Relaxed surfaces of La3Pd4Zn7 (C2/m)

Miller indices refer to the conventional cell with roughly a = 15.7 Å, b = 4.5 Å, c = 9.4 Å, beta = 123.7°. A slab's termination, or an adsorbate's site, needn't be the most stable one. Unless it was free, the lattice is the bulk crystal's, which may come from another functional.

A (001) slab with H added as an adsorbate (1 H, 12 La, 16 Pd and 28 Zn atoms), relaxed in RPBE with the first 29 atoms held:
57
Lattice="8.2667 0 0 2.4544 8.668 0 0 0 31.5367" pbc="T T F"
Zn 5.869 0.693 6.712
Zn 2.521 8.639 7.311
Zn 9.272 4.403 7.496
La 4.276 3.451 8.12
Zn 7.408 2.522 8.165
Zn 8.722 6.966 8.188
La 5.588 7.789 8.208
Pd 1.646 1.883 8.342
Pd 2.924 6.18 8.364
Pd 6.962 5.057 8.974
Pd 5.566 0.764 9.313
Zn 3.18 1.476 10.421
Zn 4.576 5.686 10.382
Zn 6.27 2.997 10.639
La 1.269 4.318 10.618
La 2.536 8.633 10.624
Zn 7.558 7.14 10.663
Pd 5.147 7.896 11.802
Pd 3.841 3.603 11.915
Pd 7.848 2.471 12.783
La 5.186 0.871 12.871
Zn 2.09 1.716 12.934
Zn 3.367 6.104 12.897
Pd 9.102 6.772 12.867
La 6.436 5.203 12.99
Zn 8.252 0.044 13.893
Zn 1.29 4.277 13.856
Zn 4.973 7.985 14.462
Zn 3.803 3.574 14.575
Zn 6.348 2.843 15.129
Zn 7.507 7.275 15.165
Zn 4.222 1.175 16.09
Zn 5.401 5.458 16.112
La 2.336 6.356 16.057
Pd 6.736 0.421 16.249
La 1.126 2.022 16.196
Pd 7.937 4.783 16.178
Pd 4.899 7.968 17.113
Pd 3.613 3.656 17.248
La 6.241 2.92 18.377
Zn 9.499 4.469 18.4
La 7.503 7.237 18.383
Zn 2.482 8.512 18.417
Zn 3.167 1.394 18.625
Zn 4.239 5.867 18.628
Pd 0.796 2.117 19.685
Pd 1.878 6.484 20.195
Pd 5.936 5.348 20.618
Pd 4.727 0.986 20.686
Zn 7.216 0.394 20.828
Zn 8.364 4.549 20.831
La 3.262 3.786 20.867
La 4.511 8.048 20.97
Zn 7.796 7.148 21.507
H 2.947 6.194 21.601
Zn 6.322 2.895 21.705
Zn 8.803 2.167 22.285

A (001) slab with H added as an adsorbate (1 H, 12 La, 16 Pd and 28 Zn atoms), relaxed in RPBE with the first 29 atoms held:
57
Lattice="8.2667 0 0 2.4544 8.668 0 0 0 31.5367" pbc="T T F"
Zn 5.869 0.693 6.712
Zn 2.521 8.639 7.311
Zn 9.272 4.403 7.496
La 4.276 3.451 8.12
Zn 7.408 2.522 8.165
Zn 8.722 6.966 8.188
La 5.588 7.789 8.208
Pd 1.646 1.883 8.342
Pd 2.924 6.18 8.364
Pd 6.962 5.057 8.974
Pd 5.566 0.764 9.313
Zn 3.18 1.476 10.421
Zn 4.576 5.686 10.382
Zn 6.27 2.997 10.639
La 1.269 4.318 10.618
La 2.536 8.633 10.624
Zn 7.558 7.14 10.663
Pd 5.147 7.896 11.802
Pd 3.841 3.603 11.915
Pd 7.848 2.471 12.783
La 5.186 0.871 12.871
Zn 2.09 1.716 12.934
Zn 3.367 6.104 12.897
Pd 9.102 6.772 12.867
La 6.436 5.203 12.99
Zn 8.252 0.044 13.893
Zn 1.29 4.277 13.856
Zn 4.973 7.985 14.462
Zn 3.803 3.574 14.575
Zn 6.355 2.842 15.139
Zn 7.497 7.273 15.199
La 2.352 6.358 16.034
Zn 4.225 1.176 16.082
Pd 6.735 0.412 16.246
La 1.121 2.016 16.184
Pd 7.951 4.785 16.175
Zn 5.417 5.452 16.152
Pd 4.922 7.94 17.117
Pd 3.627 3.679 17.242
La 6.223 2.945 18.398
Zn 1.268 4.474 18.406
Zn 2.49 8.51 18.421
La 7.502 7.221 18.457
Zn 3.166 1.4 18.579
Zn 4.174 5.888 18.718
Pd 0.718 2.144 19.536
Pd 10.097 6.506 20.126
Pd 4.773 0.997 20.609
Pd 5.892 5.367 20.657
La 3.253 3.639 20.907
Zn 8.39 4.565 20.912
Zn 7.27 0.376 20.96
La 4.56 8.223 20.988
Zn 7.81 7.144 21.551
Zn 6.41 2.888 21.711
Zn 8.836 2.201 22.216
H 2.251 1.737 22.392

A (001) slab with CO added as an adsorbate (1 C, 12 La, 1 O, 16 Pd and 28 Zn atoms), relaxed in RPBE with the first 29 atoms held:
58
Lattice="8.2667 0 0 2.4544 8.668 0 0 0 31.5367" pbc="T T F"
Zn 5.869 0.693 6.712
Zn 2.521 8.639 7.311
Zn 9.272 4.403 7.496
La 4.276 3.451 8.12
Zn 7.408 2.522 8.165
Zn 8.722 6.966 8.188
La 5.588 7.789 8.208
Pd 1.646 1.883 8.342
Pd 2.924 6.18 8.364
Pd 6.962 5.057 8.974
Pd 5.566 0.764 9.313
Zn 3.18 1.476 10.421
Zn 4.576 5.686 10.382
Zn 6.27 2.997 10.639
La 1.269 4.318 10.618
La 2.536 8.633 10.624
Zn 7.558 7.14 10.663
Pd 5.147 7.896 11.802
Pd 3.841 3.603 11.915
Pd 7.848 2.471 12.783
La 5.186 0.871 12.871
Zn 2.09 1.716 12.934
Zn 3.367 6.104 12.897
Pd 9.102 6.772 12.867
La 6.436 5.203 12.99
Zn 8.252 0.044 13.893
Zn 1.29 4.277 13.856
Zn 4.973 7.985 14.462
Zn 3.803 3.574 14.575
Zn 6.353 2.846 15.129
Zn 7.48 7.28 15.172
La 2.326 6.361 16.027
Zn 4.227 1.18 16.126
Zn 5.387 5.48 16.124
Pd 6.725 0.419 16.212
La 1.132 2.023 16.185
Pd 7.924 4.794 16.161
Pd 4.892 7.997 17.138
Pd 3.614 3.649 17.241
La 6.257 2.983 18.382
Zn 9.508 4.434 18.371
La 7.472 7.247 18.4
Zn 2.476 8.569 18.369
Zn 4.163 5.869 18.634
Zn 3.13 1.431 18.674
Pd 0.696 2.136 19.651
Pd 10.047 6.554 20.021
Pd 5.886 5.414 20.583
Zn 7.133 0.468 20.77
Zn 8.344 4.64 20.806
Pd 4.618 1.094 20.859
La 3.214 3.766 20.968
La 4.441 8.061 20.974
Zn 7.827 7.177 21.485
Zn 6.336 2.984 21.684
Zn 8.822 2.446 22.248
C 3.074 1.596 22.396
O 2.85 0.619 23.109

A (001) slab with CO added as an adsorbate (1 C, 12 La, 1 O, 16 Pd and 28 Zn atoms), relaxed in RPBE with the first 29 atoms held:
58
Lattice="8.2667 0 0 2.4544 8.668 0 0 0 31.5367" pbc="T T F"
Zn 5.869 0.693 6.712
Zn 2.521 8.639 7.311
Zn 9.272 4.403 7.496
La 4.276 3.451 8.12
Zn 7.408 2.522 8.165
Zn 8.722 6.966 8.188
La 5.588 7.789 8.208
Pd 1.646 1.883 8.342
Pd 2.924 6.18 8.364
Pd 6.962 5.057 8.974
Pd 5.566 0.764 9.313
Zn 3.18 1.476 10.421
Zn 4.576 5.686 10.382
Zn 6.27 2.997 10.639
La 1.269 4.318 10.618
La 2.536 8.633 10.624
Zn 7.558 7.14 10.663
Pd 5.147 7.896 11.802
Pd 3.841 3.603 11.915
Pd 7.848 2.471 12.783
La 5.186 0.871 12.871
Zn 2.09 1.716 12.934
Zn 3.367 6.104 12.897
Pd 9.102 6.772 12.867
La 6.436 5.203 12.99
Zn 8.252 0.044 13.893
Zn 1.29 4.277 13.856
Zn 4.973 7.985 14.462
Zn 3.803 3.574 14.575
Zn 6.352 2.835 15.126
Zn 7.482 7.281 15.183
La 2.328 6.358 16.027
Zn 4.237 1.168 16.121
Pd 7.929 4.784 16.136
Zn 5.393 5.463 16.131
Pd 6.738 0.413 16.225
La 1.143 2.012 16.191
Pd 4.918 7.982 17.137
Pd 3.62 3.634 17.248
Zn 9.496 4.429 18.349
La 6.257 2.92 18.376
La 7.486 7.203 18.416
Zn 2.488 8.544 18.391
Zn 4.174 5.882 18.624
Zn 3.159 1.406 18.677
Pd 0.746 2.149 19.626
Pd 10.012 6.484 20.023
Pd 5.877 5.317 20.581
Zn 7.1 0.343 20.765
Zn 8.347 4.536 20.842
Pd 4.592 0.971 20.884
La 3.232 3.814 20.893
La 4.464 8.083 21.014
Zn 7.748 7.093 21.53
Zn 6.373 2.888 21.632
Zn 8.7 1.909 22.224
C 2.991 1.377 22.382
O 3.262 2.372 23.056

A (001) slab (12 La, 16 Pd and 28 Zn atoms), relaxed in RPBE with the first 29 atoms held:
56
Lattice="8.2667 0 0 2.4544 8.668 0 0 0 31.5367" pbc="T T F"
Zn 5.869 0.693 6.712
Zn 2.521 8.639 7.311
Zn 9.272 4.403 7.496
La 4.276 3.451 8.12
Zn 7.408 2.522 8.165
Zn 8.722 6.966 8.188
La 5.588 7.789 8.208
Pd 1.646 1.883 8.342
Pd 2.924 6.18 8.364
Pd 6.962 5.057 8.974
Pd 5.566 0.764 9.313
Zn 3.18 1.476 10.421
Zn 4.576 5.686 10.382
Zn 6.27 2.997 10.639
La 1.269 4.318 10.618
La 2.536 8.633 10.624
Zn 7.558 7.14 10.663
Pd 5.147 7.896 11.802
Pd 3.841 3.603 11.915
Pd 7.848 2.471 12.783
La 5.186 0.871 12.871
Zn 2.09 1.716 12.934
Zn 3.367 6.104 12.897
Pd 9.102 6.772 12.867
La 6.436 5.203 12.99
Zn 8.252 0.044 13.893
Zn 1.29 4.277 13.856
Zn 4.973 7.985 14.462
Zn 3.803 3.574 14.575
Zn 6.339 2.845 15.145
Zn 7.487 7.277 15.186
La 2.333 6.359 16.043
Zn 4.221 1.174 16.102
Zn 5.4 5.461 16.138
Pd 6.732 0.42 16.242
La 1.127 2.018 16.167
Pd 7.932 4.783 16.17
Pd 4.913 7.962 17.126
Pd 3.612 3.663 17.232
La 6.242 2.913 18.416
Zn 9.486 4.413 18.377
La 7.504 7.228 18.421
Zn 2.489 8.557 18.4
Zn 3.14 1.416 18.613
Zn 4.191 5.87 18.652
Pd 0.748 2.121 19.724
Pd 10.072 6.496 20.054
Pd 4.679 0.997 20.686
Pd 5.858 5.363 20.655
La 3.196 3.753 20.831
Zn 7.189 0.353 20.887
Zn 8.336 4.586 20.855
La 4.502 8.106 20.912
Zn 7.757 7.146 21.546
Zn 6.254 2.903 21.713
Zn 8.729 2.192 22.327

A (001) slab (6 La, 8 Pd and 14 Zn atoms), relaxed in RPBE:
28
Lattice="8.2667 0 0 2.4544 8.668 0 0 0 23.5884" pbc="T T F"
Zn 5.833 0.76 8.031
Zn 2.496 8.666 8.518
Zn 9.284 4.414 8.743
La 5.58 7.806 9.311
Zn 7.414 2.542 9.391
La 4.274 3.467 9.478
Zn 8.704 6.992 9.455
Pd 1.658 1.86 9.612
Pd 2.934 6.234 9.617
Pd 6.948 5.086 10.212
Pd 5.54 0.754 10.654
Zn 4.619 5.832 11.647
Zn 3.136 1.341 11.711
La 9.45 4.366 11.819
La 2.498 8.636 11.769
Zn 6.358 2.993 11.877
Zn 7.329 7.17 11.941
Pd 3.954 3.58 12.934
Pd 5 7.916 13.376
Pd 7.836 2.474 13.977
Pd 9.014 6.768 13.971
La 5.22 0.867 14.111
Zn 3.245 6.01 14.133
Zn 2.08 1.792 14.198
La 6.368 5.196 14.277
Zn 2.664 8.588 14.845
Zn 9.452 4.336 15.07
Zn 3.661 3.574 15.557

A (001) slab with C added as an adsorbate (1 C, 6 La, 8 Pd and 14 Zn atoms), relaxed in RPBE with the first 17 atoms held:
29
Lattice="8.2667 0 0 2.4544 8.668 0 0 0 23.5884" pbc="T T F"
Zn 5.833 0.76 6.781
Zn 2.496 8.666 7.268
Zn 9.284 4.414 7.493
Zn 7.414 2.542 8.141
La 5.58 7.806 8.061
La 4.274 3.467 8.228
Zn 8.704 6.992 8.205
Pd 1.658 1.86 8.362
Pd 2.934 6.234 8.367
Pd 6.948 5.086 8.962
Pd 5.54 0.754 9.404
Zn 4.619 5.832 10.397
Zn 3.136 1.341 10.461
La 2.498 8.636 10.519
Zn 6.358 2.993 10.627
La 9.45 4.366 10.569
Zn 7.329 7.17 10.691
Pd 3.917 3.562 11.631
Pd 5.072 7.909 12.158
Pd 7.922 2.402 12.683
Zn 3.299 5.983 12.766
Pd 9.133 6.724 12.818
C 7.115 7.279 12.778
Zn 2.129 1.752 12.923
La 5.252 0.921 13.021
La 6.352 5.071 13.185
Zn 2.748 8.528 13.532
Zn 1.222 4.294 13.766
Zn 3.649 3.571 14.328

A (001) slab with C added as an adsorbate (1 C, 6 La, 8 Pd and 14 Zn atoms), relaxed in RPBE with the first 17 atoms held:
29
Lattice="8.2667 0 0 2.4544 8.668 0 0 0 23.5884" pbc="T T F"
Zn 5.833 0.76 6.781
Zn 2.496 8.666 7.268
Zn 9.284 4.414 7.493
Zn 7.414 2.542 8.141
La 5.58 7.806 8.061
La 4.274 3.467 8.228
Zn 8.704 6.992 8.205
Pd 1.658 1.86 8.362
Pd 2.934 6.234 8.367
Pd 6.948 5.086 8.962
Pd 5.54 0.754 9.404
Zn 4.619 5.832 10.397
Zn 3.136 1.341 10.461
La 2.498 8.636 10.519
Zn 6.358 2.993 10.627
La 9.45 4.366 10.569
Zn 7.329 7.17 10.691
Pd 3.977 3.58 11.478
Pd 4.966 7.923 12.048
Pd 9.161 6.735 12.652
Pd 7.898 2.483 12.815
Zn 2.121 1.822 12.879
C 5.82 3.072 12.856
Zn 3.363 5.96 12.91
La 5.212 0.775 13.006
La 6.48 5.314 13.212
Zn 2.738 8.605 13.57
Zn 1.439 4.257 13.768
Zn 3.978 3.492 14.104

A (001) slab (12 La, 16 Pd and 28 Zn atoms), relaxed in r2SCAN:
56
Lattice="8.0962 0 0 2.417 8.5107 0 0 0 31.1966" pbc="T T F"
Zn 5.77 0.674 8.045
Zn 2.441 8.498 8.608
Zn 9 4.353 8.742
La 4.15 3.408 9.25
Zn 7.223 2.481 9.37
Zn 8.542 6.856 9.384
La 5.467 7.65 9.398
Pd 1.579 1.88 9.559
Pd 2.844 6.062 9.574
Pd 6.822 4.97 10.174
Pd 5.453 0.752 10.548
Zn 3.121 1.481 11.587
Zn 4.488 5.558 11.552
Zn 6.092 2.971 11.783
La 1.238 4.247 11.777
Zn 7.419 7.005 11.809
La 2.493 8.489 11.811
Pd 5.066 7.756 12.894
Pd 3.73 3.554 13.099
Pd 7.698 2.429 13.914
La 5.092 0.853 13.986
Zn 3.326 6.023 14.015
Pd 8.933 6.645 14.028
Zn 2.055 1.664 14.058
La 6.325 5.107 14.107
Zn 1.355 4.174 14.919
Zn 0.013 0.04 14.989
Zn 4.866 7.847 15.5
Zn 3.749 3.502 15.696
Zn 6.186 2.799 16.207
Zn 7.26 7.175 16.278
Zn 4.144 1.174 17.139
La 2.29 6.241 17.089
La 1.107 1.986 17.21
Pd 7.778 4.704 17.169
Zn 5.289 5.326 17.181
Pd 6.596 0.409 17.282
Pd 4.886 7.795 18.097
Pd 3.549 3.593 18.303
La 6.123 2.86 19.385
Zn 9.292 4.344 19.388
La 7.377 7.102 19.419
Zn 2.523 8.378 19.414
Zn 3.078 1.357 19.609
Zn 4.127 5.791 19.644
Pd 0.745 2.086 20.649
Pd 9.89 6.379 21.023
Pd 4.62 0.959 21.637
Pd 5.771 5.287 21.623
Zn 7.072 0.357 21.827
La 3.149 3.699 21.799
Zn 8.17 4.493 21.813
La 4.466 7.941 21.947
Zn 7.712 6.996 22.454
Zn 6.175 2.851 22.589
Zn 8.524 2.164 23.152

A (001) slab (6 La, 8 Pd and 14 Zn atoms), relaxed in r2SCAN with the first 11 atoms held:
28
Lattice="4.4236 0 0 -2.2118 7.7882 0 0 0 30.5063" pbc="T T F"
Pd 0 2.628 13.005
Zn 2.212 1.504 14.03
La 2.212 4.65 14.049
Pd 0 6.735 14.001
Zn 0 0.084 14.908
Zn 0 2.594 15.598
Zn 0 5.104 16.289
La 2.212 0.537 17.148
Zn 2.212 3.683 17.167
Pd 2.212 6.241 17.196
Pd 0 2.559 18.192
Zn 2.214 5.25 7.953
Zn 2.212 7.692 8.606
La 0 3.068 9.315
Zn 0.001 6.252 9.289
Pd 2.212 0.979 9.556
Pd 2.212 5.047 10.451
Zn 2.212 2.618 11.583
La 0.004 0.009 11.787
Zn 0 5.135 11.812
Zn 0.001 0.115 19.396
La 0.002 5.185 19.424
Zn 2.212 2.471 19.634
Pd 2.213 0.063 20.982
Pd 2.212 4.165 21.608
La 0.002 2.111 21.834
Zn 2.213 6.692 21.754
Zn 0.001 5.474 22.448

A (112) slab (12 La, 16 Pd and 28 Zn atoms), relaxed in r2SCAN:
56
Lattice="8.0962 0 0 2.5729 12.612 0 0 0 25.0267" pbc="T T F"
Zn 2.109 2.4 8.059
Pd 1.2 4.805 8.145
La 5.592 11.838 8.338
Pd 5.231 6.164 8.392
Zn 7.676 6.859 8.372
La 6.733 3.536 8.636
Zn 5.917 8.675 8.642
Zn 2.493 10.762 8.564
La 2.652 7.435 8.747
Zn 8.157 9.832 8.68
Zn 8.643 12.536 8.798
Pd 0.442 0.62 9.134
Zn 3.601 4.347 9.18
Pd 4.386 1.82 9.257
Pd 4.07 9.532 10.318
Zn 8.728 5.573 10.472
Pd 8.244 8.128 10.704
Zn 6.705 1.388 10.935
Zn 6.485 10.148 10.997
La 1.666 2.551 11.056
Zn 4.42 12.034 11.175
Zn 4.296 0.299 11.327
La 5.619 6.689 11.263
Zn 4.703 3.279 11.472
La 9.547 10.833 11.489
Pd 3.021 5.363 11.606
Pd 7.169 3.871 11.796
Zn 2.583 7.917 11.895
Zn 7.567 8.832 13.131
Pd 0.408 0.265 13.231
Pd 7.129 11.385 13.421
La 8.699 5.916 13.537
Zn 2.873 0.857 13.554
Zn 3.281 3.837 13.7
La 4.531 10.06 13.764
Zn 5.73 4.714 13.851
La 5.911 1.586 13.971
Zn 3.665 6.601 14.03
Zn 0.872 2.748 14.091
Pd 1.905 8.621 14.323
Zn 9.518 11.176 14.555
Pd 6.08 7.217 14.708
Pd 3.191 2.316 15.77
Zn 6.549 12.402 15.847
Pd 7.135 3.517 15.892
Zn 1.507 4.213 16.229
Zn 1.993 6.916 16.347
La 7.498 9.314 16.279
La 0.844 0.601 16.391
Zn 4.233 8.073 16.384
Zn 7.657 5.986 16.462
Pd 4.919 10.584 16.635
La 4.558 4.91 16.689
Zn 2.474 9.89 16.655
Pd 8.95 11.943 16.881
Zn 5.467 1.736 16.968

A (20-1) slab (12 La, 16 Pd and 28 Zn atoms), relaxed in r2SCAN:
56
Lattice="8.4946 0 0 -2.3036 8.5421 0 0 0 30.4123" pbc="T T F"
Zn 2.592 0.716 8.184
Pd 0.17 0.035 8.732
Pd -0.61 4.446 8.96
Zn 7.125 2.005 9.233
La 3.137 7.759 9.223
Zn 1.116 2.529 9.252
La 4.254 3.404 9.268
Zn 5.942 6.119 9.31
Zn -0.086 6.947 9.297
Zn 1.648 5.049 10.219
Zn 3.078 0.809 10.627
Pd 5.542 1.503 11.201
Pd 4.099 5.685 11.151
La 0.034 0.021 11.609
Pd 1.839 2.82 11.731
La 7.33 4.256 11.672
Pd 0.688 7.023 11.768
Zn 3.26 7.764 12.55
Zn 4.403 3.47 12.577
Zn 5.071 5.962 13.614
Zn 6.246 1.672 13.668
La 1.965 5.108 13.737
La 3.104 0.843 13.78
Zn 0.372 2.398 13.995
Zn -0.79 6.652 14.021
Pd 5.822 8.443 14.43
Pd 6.947 4.163 14.47
Zn 4.558 3.542 15.222
Zn 3.442 7.778 15.191
Pd 1.053 7.158 15.942
Pd 2.178 2.878 15.983
Zn 1.437 0.381 16.418
Zn 0.295 4.668 16.391
La 7.199 1.936 16.632
Zn 4.058 1.106 16.745
La 6.035 6.212 16.675
Zn 2.928 5.359 16.799
Zn 3.596 7.851 17.835
Zn 4.739 3.557 17.863
Pd 7.312 4.298 18.645
La 0.67 7.064 18.741
Pd 6.16 8.5 18.682
La 1.775 2.758 18.803
Pd 4.761 1.276 19.211
Pd 3.901 5.636 19.262
Zn 7.226 1.97 19.785
Zn 6.352 6.272 20.193
Zn -0.409 4.373 21.115
Zn 2.058 5.201 21.102
La 3.745 7.917 21.144
Zn 0.693 0.25 21.161
Zn 3.179 0.774 21.18
La 4.863 3.561 21.19
Pd 0.115 6.875 21.452
Pd 1.639 2.744 21.68
Zn 7.711 2.063 22.228

A (100) slab (6 La, 8 Pd and 14 Zn atoms), relaxed in r2SCAN:
28
Lattice="4.4236 0 0 0 9.3493 0 0 0 27.2611" pbc="T T F"
La 0 0.199 7.893
Zn 0 6.307 8.23
Pd 0 3.746 8.418
Zn 2.212 2.351 8.67
Pd 2.212 7.639 8.813
La 2.212 5.03 10.334
Zn 2.212 0.333 10.362
Zn 0 2.222 10.391
Zn 0 7.869 10.451
Pd 2.212 2.467 11.856
Zn 2.212 7.747 12.162
Pd 0 6.365 12.506
Zn 0 3.695 12.618
La 0 0.554 12.99
La 2.212 5.181 14.271
Zn 2.212 2.04 14.643
Pd 2.212 8.72 14.755
Zn 0 7.337 15.099
Pd 0 3.269 15.405
Zn 2.212 7.216 16.81
La 0 0.705 16.927
Zn 2.212 3.513 16.87
Zn 0 5.403 16.899
Pd 0 7.446 18.448
Zn 0 3.384 18.592
Pd 2.212 1.989 18.843
Zn 2.212 8.778 19.032
La 2.212 5.536 19.368
